Relaxed structures: P4mm BaTiO3(100) on F-43m ScPtSb(100)

5 cells of BaTiO3(100) on 4 of ScPtSb(100), with [02-1] along [01-1]; the film is strained by +0.8% and −0.7% in the plane and +0.4% along its normal. The learned potential PET-MAD placed the film on the substrate, for up to three pairs of terminations. DFT then relaxed up to 6 Å on each side of the interface, with the rest of the substrate held and the rest of the film rigid, and the same atoms of each slab alone.

The interface (25 Ba, 75 O, 28 Pt, 28 Sb, 28 Sc and 25 Ti atoms), relaxed in r2SCAN+rVV10:
209
Lattice="0 8.9639 0 -8.9639 0 0 0 0 56" pbc="T T F"
Pt -2.237 4.48 7.426
Pt -6.719 8.962 7.426
Sb -2.239 2.065 8.423
Sb -6.719 2.415 8.418
Sb -6.721 6.547 8.423
Sb -2.237 6.897 8.418
Sc -4.448 0.001 8.606
Sc -0.029 0.002 8.604
Sc -8.93 4.483 8.606
Sc -4.511 4.484 8.604
Pt -8.961 2.242 10.125
Pt -4.48 2.243 10.125
Pt -8.962 6.724 10.125
Pt -4.479 6.724 10.125
Sb -8.958 0.001 11.707
Sb -4.483 0.001 11.706
Sc -6.719 2.247 11.685
Sc -2.237 2.239 11.684
Sb -4.476 4.483 11.707
Sb -0.001 4.483 11.706
Sc -6.719 6.721 11.684
Sc -2.237 6.729 11.685
Pt -6.723 0 13.272
Pt -2.241 0 13.272
Pt -6.723 4.482 13.272
Pt -2.241 4.482 13.272
Sc -4.482 0 14.856
Sc 0 0 14.856
Sb -6.723 2.241 14.856
Sb -2.241 2.241 14.856
Sc -4.482 4.482 14.856
Sc 0 4.482 14.856
Sb -6.723 6.723 14.856
Sb -2.241 6.723 14.856
Pt -4.482 2.241 16.441
Pt 0 2.241 16.441
Pt -4.482 6.723 16.441
Pt 0 6.723 16.441
Sb -4.482 0 18.026
Sb 0 0 18.026
Sc -6.723 2.241 18.026
Sc -2.241 2.241 18.026
Sb -4.482 4.482 18.026
Sb 0 4.482 18.026
Sc -6.723 6.723 18.026
Sc -2.241 6.723 18.026
Pt -6.723 0 19.61
Pt -2.241 0 19.61
Pt -6.723 4.482 19.61
Pt -2.241 4.482 19.61
Sc -4.482 0 21.195
Sc 0 0 21.195
Sb -6.723 2.241 21.195
Sb -2.241 2.241 21.195
Sc -4.482 4.482 21.195
Sc 0 4.482 21.195
Sb -6.723 6.723 21.195
Sb -2.241 6.723 21.195
Pt -4.482 2.241 22.779
Pt 0 2.241 22.779
Pt -4.482 6.723 22.779
Pt 0 6.723 22.779
Sb -0.016 4.486 24.325
Sb -4.491 0.006 24.365
Sb -0.013 0.001 24.41
Sc -6.73 2.241 24.356
Sc -2.236 2.234 24.369
Sb -4.494 4.482 24.368
Sc -2.253 6.721 24.362
Sc -6.722 6.756 24.352
Pt -6.734 4.487 25.866
Pt -2.268 4.476 25.914
Pt -2.256 8.956 25.939
Pt -6.732 0.046 25.962
Sc -0.042 4.612 27.408
Sc -4.495 0.147 27.526
Sb -2.285 2.196 27.52
Sb -6.722 2.325 27.501
Sb -6.839 6.705 27.454
Sb -2.243 6.745 27.496
Sc -4.479 4.394 27.713
Sc -8.858 8.864 27.929
Pt -4.546 6.903 28.822
Pt -8.956 2.538 28.881
O -4.46 4.234 29.702
O -8.248 8.955 29.853
O -5.862 1.139 30.656
Ti -5.234 2.946 30.735
O -1.403 5.727 30.741
Ti -6.684 8.369 30.728
O -2.127 8.529 30.704
Ti -1.674 1.47 30.803
Ti -2.846 6.892 30.755
O -4.928 7.476 30.831
O -3.263 2.155 30.876
O -0.536 3.02 30.887
O -6.867 3.884 30.901
Ti -8.486 4.906 30.916
O -7.645 6.507 30.855
O -5.004 3.111 32.641
O -6.873 8.477 32.597
Ba -4.127 0.376 32.737
O -1.377 1.238 32.697
Ba -7.708 2.145 32.735
Ba -2.315 4.018 32.71
Ba -5.824 5.756 32.699
O -3.168 6.633 32.666
Ba -0.438 7.58 32.728
O -8.637 4.851 32.777
O -8.629 0.379 34.715
O -5.928 1.247 34.681
Ti -1.334 1.312 34.733
O -3.253 2.177 34.684
O -0.557 3.038 34.706
Ti -4.915 3.099 34.734
O -6.833 3.962 34.698
O -4.13 4.829 34.697
Ti -8.484 4.884 34.748
O -1.451 5.781 34.718
O -7.697 6.637 34.697
Ti -3.092 6.686 34.729
O -5.064 7.566 34.675
O -2.348 8.414 34.697
Ti -6.716 8.462 34.768
Ba -4.049 0.391 36.69
O -1.439 1.276 36.689
Ba -7.634 2.184 36.69
O -5.024 3.069 36.689
Ba -2.256 3.977 36.69
O -8.61 4.862 36.689
Ba -5.842 5.77 36.69
O -3.232 6.655 36.689
Ba -0.463 7.563 36.69
O -6.817 8.448 36.689
O -8.65 0.394 38.685
O -5.934 1.243 38.686
Ti -1.282 1.31 38.688
O -3.272 2.187 38.685
O -0.555 3.036 38.686
Ti -4.867 3.103 38.688
O -6.857 3.98 38.685
O -4.141 4.829 38.686
Ti -8.453 4.896 38.688
O -1.479 5.773 38.685
O -7.727 6.621 38.686
Ti -3.075 6.688 38.688
O -5.065 7.565 38.685
O -2.348 8.414 38.686
Ti -6.66 8.481 38.688
Ba -4.049 0.391 40.682
O -1.439 1.276 40.681
Ba -7.634 2.184 40.682
O -5.024 3.069 40.681
Ba -2.256 3.977 40.682
O -8.61 4.862 40.681
Ba -5.842 5.77 40.682
O -3.232 6.655 40.681
Ba -0.463 7.563 40.682
O -6.817 8.448 40.681
O -8.65 0.394 42.677
O -5.934 1.243 42.679
Ti -1.282 1.31 42.681
O -3.272 2.187 42.677
O -0.555 3.036 42.679
Ti -4.867 3.103 42.681
O -6.857 3.98 42.677
O -4.141 4.829 42.679
Ti -8.453 4.896 42.681
O -1.479 5.773 42.677
O -7.727 6.621 42.679
Ti -3.075 6.688 42.681
O -5.065 7.565 42.677
O -2.348 8.414 42.679
Ti -6.66 8.481 42.681
Ba -4.055 0.392 44.644
Ba -7.64 2.185 44.644
Ba -2.262 3.977 44.644
Ba -5.848 5.77 44.644
Ba -0.469 7.563 44.644
O -1.436 1.274 44.651
O -5.021 3.067 44.651
O -8.607 4.86 44.651
O -3.229 6.653 44.651
O -6.814 8.445 44.651
O -8.608 0.394 46.684
O -5.907 1.258 46.684
Ti -1.329 1.304 46.698
O -3.23 2.187 46.684
Ti -4.915 3.096 46.698
O -0.528 3.051 46.684
O -6.816 3.98 46.684
O -4.114 4.844 46.684
Ti -8.5 4.889 46.698
O -1.437 5.772 46.684
O -7.7 6.637 46.684
Ti -3.122 6.682 46.698
O -5.023 7.565 46.684
O -2.321 8.429 46.684
Ti -6.708 8.475 46.698
Ba -4.055 0.392 48.544
Ba -7.641 2.185 48.544
Ba -2.263 3.978 48.544
Ba -5.848 5.771 48.544
Ba -0.47 7.564 48.544
O -1.434 1.274 48.591
O -5.019 3.067 48.591
O -8.605 4.859 48.591
O -3.227 6.652 48.591
O -6.812 8.445 48.591

The strained slab of P4mm BaTiO3(100) alone (25 Ba, 75 O and 25 Ti atoms), relaxed in r2SCAN+rVV10:
125
Lattice="0 8.9639 0 -8.9639 0 0 0 0 32" pbc="T T F"
O -8.722 0.391 7.073
O -6.009 1.215 7.072
O -3.343 2.185 7.072
O -0.63 3.009 7.072
O -6.928 3.977 7.072
O -4.215 4.802 7.072
O -1.55 5.77 7.073
O -7.801 6.594 7.072
O -5.135 7.562 7.073
O -2.423 8.388 7.072
Ti -1.306 1.329 7.186
Ti -4.892 3.124 7.186
Ti -8.477 4.914 7.186
Ti -3.099 6.709 7.186
Ti -6.684 8.5 7.186
Ba -4.081 0.405 8.978
Ba -7.666 2.197 8.978
Ba -2.288 3.99 8.978
Ba -5.874 5.783 8.979
Ba -0.495 7.575 8.978
O -1.461 1.278 9.061
O -5.047 3.071 9.06
O -8.632 4.863 9.06
O -3.254 6.657 9.061
O -6.84 8.448 9.06
O -8.661 0.402 11.053
O -5.953 1.245 11.052
Ti -1.302 1.329 11.067
O -3.283 2.195 11.053
O -0.574 3.038 11.052
Ti -4.887 3.122 11.068
O -6.868 3.987 11.053
O -4.16 4.83 11.052
Ti -8.473 4.914 11.068
O -1.49 5.78 11.053
O -7.745 6.623 11.052
Ti -3.095 6.708 11.067
O -5.075 7.573 11.053
O -2.367 8.416 11.052
Ti -6.68 8.5 11.068
Ba -4.068 0.401 13.034
O -1.458 1.286 13.032
Ba -7.653 2.194 13.034
O -5.043 3.079 13.032
Ba -2.275 3.987 13.034
O -8.629 4.872 13.032
Ba -5.861 5.779 13.034
O -3.251 6.664 13.032
Ba -0.482 7.572 13.034
O -6.836 8.457 13.032
O -8.669 0.404 15.028
O -5.953 1.253 15.03
Ti -1.301 1.32 15.032
O -3.291 2.197 15.028
O -0.574 3.045 15.03
Ti -4.886 3.112 15.032
O -6.876 3.989 15.028
O -4.16 4.838 15.03
Ti -8.472 4.905 15.032
O -1.498 5.782 15.028
O -7.745 6.631 15.03
Ti -3.094 6.698 15.032
O -5.084 7.575 15.028
O -2.367 8.424 15.03
Ti -6.679 8.491 15.032
Ba -4.068 0.401 17.026
O -1.458 1.286 17.025
Ba -7.653 2.194 17.026
O -5.043 3.079 17.025
Ba -2.275 3.987 17.026
O -8.629 4.872 17.025
Ba -5.861 5.779 17.026
O -3.251 6.664 17.025
Ba -0.482 7.572 17.026
O -6.836 8.457 17.025
O -8.669 0.404 19.021
O -5.953 1.253 19.022
Ti -1.301 1.32 19.024
O -3.291 2.197 19.021
O -0.574 3.045 19.022
Ti -4.886 3.112 19.024
O -6.876 3.989 19.021
O -4.16 4.838 19.022
Ti -8.472 4.905 19.024
O -1.498 5.782 19.021
O -7.745 6.631 19.022
Ti -3.094 6.698 19.024
O -5.084 7.575 19.021
O -2.367 8.424 19.022
Ti -6.679 8.491 19.024
Ba -4.074 0.401 20.988
O -1.455 1.284 20.995
Ba -7.659 2.194 20.988
O -5.04 3.077 20.995
Ba -2.281 3.987 20.988
O -8.626 4.869 20.995
Ba -5.867 5.78 20.988
O -3.248 6.662 20.995
Ba -0.488 7.573 20.988
O -6.833 8.455 20.995
O -8.627 0.404 23.027
O -5.926 1.268 23.027
Ti -1.348 1.313 23.042
O -3.249 2.196 23.027
Ti -4.934 3.106 23.042
O -0.547 3.061 23.027
O -6.835 3.989 23.027
Ti -8.519 4.899 23.042
O -4.133 4.853 23.027
O -1.456 5.782 23.027
O -7.718 6.646 23.027
Ti -3.141 6.692 23.042
O -5.042 7.575 23.027
O -2.34 8.439 23.027
Ti -6.726 8.484 23.042
Ba -4.074 0.402 24.887
O -1.453 1.284 24.934
Ba -7.66 2.195 24.887
O -5.038 3.076 24.934
Ba -2.281 3.987 24.887
O -8.624 4.869 24.934
Ba -5.867 5.78 24.887
O -3.245 6.662 24.934
Ba -0.489 7.573 24.887
O -6.831 8.455 24.934

The interface (25 Ba, 75 O, 28 Pt, 28 Sb, 28 Sc and 25 Ti atoms), relaxed in r2SCAN+rVV10:
209
Lattice="0 8.9639 0 -8.9639 0 0 0 0 56" pbc="T T F"
Pt -2.237 4.48 7.121
Pt -6.719 8.962 7.121
Sb -2.239 2.065 8.118
Sb -6.719 2.415 8.113
Sb -6.721 6.547 8.118
Sb -2.237 6.897 8.113
Sc -4.448 0.001 8.301
Sc -0.029 0.002 8.299
Sc -8.93 4.483 8.301
Sc -4.511 4.484 8.299
Pt -8.961 2.242 9.82
Pt -4.48 2.243 9.82
Pt -8.962 6.724 9.82
Pt -4.479 6.724 9.82
Sb -8.958 0.001 11.402
Sb -4.483 0.001 11.402
Sc -6.719 2.247 11.38
Sc -2.237 2.239 11.379
Sb -4.476 4.483 11.402
Sb -0.001 4.483 11.402
Sc -6.719 6.721 11.379
Sc -2.237 6.729 11.38
Pt -6.723 0 12.967
Pt -2.241 0 12.967
Pt -6.723 4.482 12.967
Pt -2.241 4.482 12.967
Sc -4.482 0 14.552
Sc 0 0 14.552
Sb -6.723 2.241 14.552
Sb -2.241 2.241 14.552
Sc -4.482 4.482 14.552
Sc 0 4.482 14.552
Sb -6.723 6.723 14.552
Sb -2.241 6.723 14.552
Pt -4.482 2.241 16.136
Pt 0 2.241 16.136
Pt -4.482 6.723 16.136
Pt 0 6.723 16.136
Sb -4.482 0 17.721
Sb 0 0 17.721
Sc -6.723 2.241 17.721
Sc -2.241 2.241 17.721
Sb -4.482 4.482 17.721
Sb 0 4.482 17.721
Sc -6.723 6.723 17.721
Sc -2.241 6.723 17.721
Pt -6.723 0 19.305
Pt -2.241 0 19.305
Pt -6.723 4.482 19.305
Pt -2.241 4.482 19.305
Sc -4.482 0 20.89
Sc 0 0 20.89
Sb -6.723 2.241 20.89
Sb -2.241 2.241 20.89
Sc -4.482 4.482 20.89
Sc 0 4.482 20.89
Sb -6.723 6.723 20.89
Sb -2.241 6.723 20.89
Pt -4.482 2.241 22.475
Pt 0 2.241 22.475
Pt -4.482 6.723 22.475
Pt 0 6.723 22.475
Sb -4.488 0.002 24.027
Sb -0.005 0.005 24.046
Sb -4.481 4.48 24.029
Sb -0.001 4.477 24.049
Sc -6.724 2.247 24.08
Sc -2.243 2.237 24.081
Sc -6.724 6.729 24.058
Sc -2.243 6.715 24.059
Pt -6.71 4.509 25.591
Pt -2.248 4.499 25.597
Pt -6.723 8.949 25.592
Pt -2.261 8.935 25.589
Sc -0.031 8.791 27.145
Sc -4.495 8.868 27.144
Sc -4.478 4.575 27.15
Sc -8.947 4.661 27.153
Sb -2.49 2.22 27.311
Sb -6.482 2.26 27.312
Sb -6.79 6.736 27.29
Sb -2.195 6.712 27.3
Pt -0.003 2.242 28.009
Pt -4.498 6.723 28.727
O -4.536 6.737 30.793
Ba -3.606 0.468 31.033
Ba -5.496 3.96 31.037
O -8.142 4.95 31.032
Ba -1.872 5.796 31.015
Ba -7.231 7.572 31.009
O -0.929 8.539 31.035
O -6.305 1.346 31.07
Ba -0.071 2.206 31.089
O -2.771 3.18 31.071
Ti -6.35 1.252 32.913
Ti -2.783 3.07 32.919
O -7.235 3.169 32.95
Ti -8.169 4.855 32.91
O -3.671 4.992 32.916
O -6.29 5.865 32.9
O -0.071 6.748 32.95
O -2.748 7.63 32.898
Ti -0.968 8.431 32.904
O -5.414 8.515 32.913
O -8.101 0.448 32.964
O -1.873 1.374 32.953
O -4.526 2.26 32.967
O -0.936 4.059 32.964
Ti -4.564 6.66 33.029
O -4.54 6.738 34.912
Ba -3.643 0.433 34.966
O -6.323 1.354 34.982
Ba -0.071 2.196 34.967
O -2.753 3.181 34.983
Ba -5.466 3.966 34.966
O -8.11 4.965 34.972
Ba -1.839 5.779 34.967
Ba -7.269 7.589 34.966
O -0.964 8.531 34.971
O -8.093 0.489 36.943
Ti -6.367 1.215 36.945
O -1.866 1.413 36.942
O -4.508 2.282 36.943
Ti -2.782 3.008 36.945
O -7.244 3.205 36.942
O -0.922 4.074 36.943
Ti -8.16 4.801 36.945
O -3.659 4.998 36.942
O -6.3 5.867 36.943
Ti -4.575 6.594 36.945
O -0.073 6.791 36.942
O -2.715 7.66 36.943
Ti -0.989 8.386 36.945
O -5.452 8.584 36.942
Ba -3.656 0.397 38.939
O -6.334 1.372 38.938
Ba -0.071 2.189 38.939
O -2.748 3.165 38.938
Ba -5.449 3.982 38.939
O -8.127 4.958 38.938
Ba -1.863 5.775 38.939
O -4.541 6.751 38.938
Ba -7.242 7.568 38.939
O -0.956 8.544 38.938
O -8.093 0.489 40.936
Ti -6.367 1.215 40.938
O -1.866 1.413 40.934
O -4.508 2.282 40.936
Ti -2.782 3.008 40.938
O -7.244 3.205 40.934
O -0.922 4.074 40.936
Ti -8.16 4.801 40.938
O -3.659 4.998 40.934
O -6.3 5.867 40.936
Ti -4.575 6.594 40.938
O -0.073 6.791 40.934
O -2.715 7.66 40.936
Ti -0.989 8.386 40.938
O -5.452 8.584 40.934
Ba -3.656 0.397 42.932
O -6.334 1.372 42.931
Ba -0.071 2.189 42.932
O -2.748 3.165 42.931
Ba -5.449 3.982 42.932
O -8.127 4.958 42.931
Ba -1.863 5.775 42.932
O -4.541 6.751 42.931
Ba -7.242 7.568 42.932
O -0.956 8.544 42.931
O -8.083 0.492 44.912
Ti -6.377 1.216 44.896
O -1.865 1.408 44.91
O -4.498 2.284 44.912
Ti -2.792 3.009 44.896
O -7.244 3.201 44.91
O -0.912 4.077 44.912
Ti -8.17 4.802 44.896
O -3.658 4.994 44.91
O -6.29 5.87 44.912
Ti -4.585 6.595 44.896
O -0.072 6.787 44.91
O -2.705 7.663 44.912
Ti -0.999 8.387 44.896
O -5.451 8.579 44.91
O -6.326 1.373 46.9
O -2.741 3.166 46.9
O -8.119 4.959 46.9
O -4.534 6.752 46.9
O -0.948 8.545 46.9
Ba -3.658 0.406 46.982
Ba -0.072 2.199 46.982
Ba -5.451 3.992 46.982
Ba -1.865 5.784 46.982
Ba -7.244 7.577 46.982
Ti -6.376 1.218 48.781
Ti -2.791 3.011 48.781
Ti -8.169 4.804 48.781
Ti -4.584 6.597 48.781
Ti -0.998 8.389 48.781
O -8.053 0.542 48.901
O -1.855 1.462 48.901
O -4.468 2.335 48.901
O -7.233 3.255 48.901
O -0.882 4.128 48.901
O -3.647 5.047 48.901
O -6.26 5.92 48.901
O -0.062 6.84 48.901
O -2.675 7.713 48.901
O -5.44 8.633 48.901

The strained slab of P4mm BaTiO3(100) alone (25 Ba, 75 O and 25 Ti atoms), relaxed in r2SCAN+rVV10:
125
Lattice="0 8.9639 0 -8.9639 0 0 0 0 32" pbc="T T F"
Ba -3.669 0.409 7.112
O -6.34 1.368 7.063
Ba -0.085 2.202 7.111
O -2.754 3.162 7.063
Ba -5.462 3.995 7.111
O -8.133 4.955 7.063
Ba -1.876 5.787 7.112
O -4.548 6.747 7.063
Ba -7.254 7.581 7.111
O -0.962 8.54 7.063
O -8.118 0.466 8.975
Ti -6.372 1.268 8.958
O -1.873 1.374 8.975
O -4.532 2.259 8.974
Ti -2.787 3.06 8.959
O -7.251 3.166 8.975
O -0.946 4.052 8.975
Ti -8.164 4.853 8.958
O -3.666 4.959 8.975
O -6.325 5.845 8.975
Ti -4.579 6.646 8.959
O -0.08 6.752 8.975
O -2.74 7.637 8.975
Ti -0.993 8.438 8.959
O -5.459 8.544 8.975
Ba -3.668 0.407 11.011
O -6.341 1.371 10.998
Ba -0.083 2.201 11.011
O -2.756 3.164 10.997
Ba -5.461 3.993 11.011
O -8.134 4.956 10.998
Ba -1.876 5.785 11.011
O -4.549 6.749 10.998
Ba -7.253 7.578 11.011
O -0.963 8.542 10.997
O -8.103 0.491 12.976
Ti -6.378 1.218 12.978
O -1.876 1.415 12.975
O -4.518 2.284 12.976
Ti -2.792 3.01 12.978
O -7.255 3.208 12.975
O -0.932 4.077 12.976
Ti -8.17 4.803 12.978
O -3.669 5.001 12.975
O -6.311 5.87 12.976
Ti -4.585 6.596 12.978
O -0.084 6.793 12.975
O -2.725 7.662 12.976
Ti -0.999 8.389 12.978
O -5.462 8.586 12.975
Ba -3.666 0.399 14.972
O -6.344 1.375 14.971
Ba -0.081 2.192 14.972
O -2.759 3.168 14.971
Ba -5.459 3.985 14.972
O -8.137 4.96 14.971
Ba -1.873 5.777 14.972
O -4.551 6.753 14.971
Ba -7.252 7.57 14.972
O -0.966 8.546 14.971
O -8.103 0.491 16.968
Ti -6.378 1.218 16.97
O -1.876 1.415 16.967
O -4.518 2.284 16.968
Ti -2.792 3.01 16.97
O -7.255 3.208 16.967
O -0.932 4.077 16.968
Ti -8.17 4.803 16.97
O -3.669 5.001 16.967
O -6.311 5.87 16.968
Ti -4.585 6.596 16.97
O -0.084 6.793 16.967
O -2.725 7.662 16.968
Ti -0.999 8.389 16.97
O -5.462 8.586 16.967
Ba -3.666 0.399 18.964
O -6.344 1.375 18.963
Ba -0.081 2.192 18.964
O -2.759 3.168 18.963
Ba -5.459 3.985 18.964
O -8.137 4.96 18.963
Ba -1.873 5.777 18.964
O -4.551 6.753 18.963
Ba -7.252 7.57 18.964
O -0.966 8.546 18.963
O -8.094 0.494 20.945
Ti -6.387 1.218 20.929
O -1.875 1.41 20.943
O -4.508 2.287 20.945
Ti -2.802 3.011 20.929
O -7.254 3.203 20.943
O -0.922 4.08 20.945
Ti -8.18 4.804 20.929
O -3.668 4.996 20.943
O -6.301 5.872 20.945
Ti -4.595 6.597 20.929
O -0.083 6.789 20.943
O -2.715 7.665 20.945
Ti -1.009 8.39 20.929
O -5.461 8.582 20.943
O -6.337 1.376 22.932
O -2.751 3.169 22.932
O -8.13 4.961 22.932
O -4.544 6.754 22.932
O -0.958 8.547 22.932
Ba -3.668 0.408 23.014
Ba -0.083 2.201 23.014
Ba -5.461 3.994 23.014
Ba -1.875 5.787 23.014
Ba -7.254 7.58 23.014
Ti -6.386 1.221 24.813
Ti -2.801 3.014 24.813
Ti -8.179 4.806 24.813
Ti -4.594 6.599 24.813
Ti -1.008 8.392 24.813
O -8.063 0.544 24.934
O -1.865 1.464 24.933
O -4.478 2.337 24.934
O -7.243 3.257 24.933
O -0.892 4.13 24.934
O -3.658 5.05 24.933
O -6.271 5.923 24.934
O -0.072 6.843 24.933
O -2.685 7.715 24.934
O -5.45 8.635 24.933
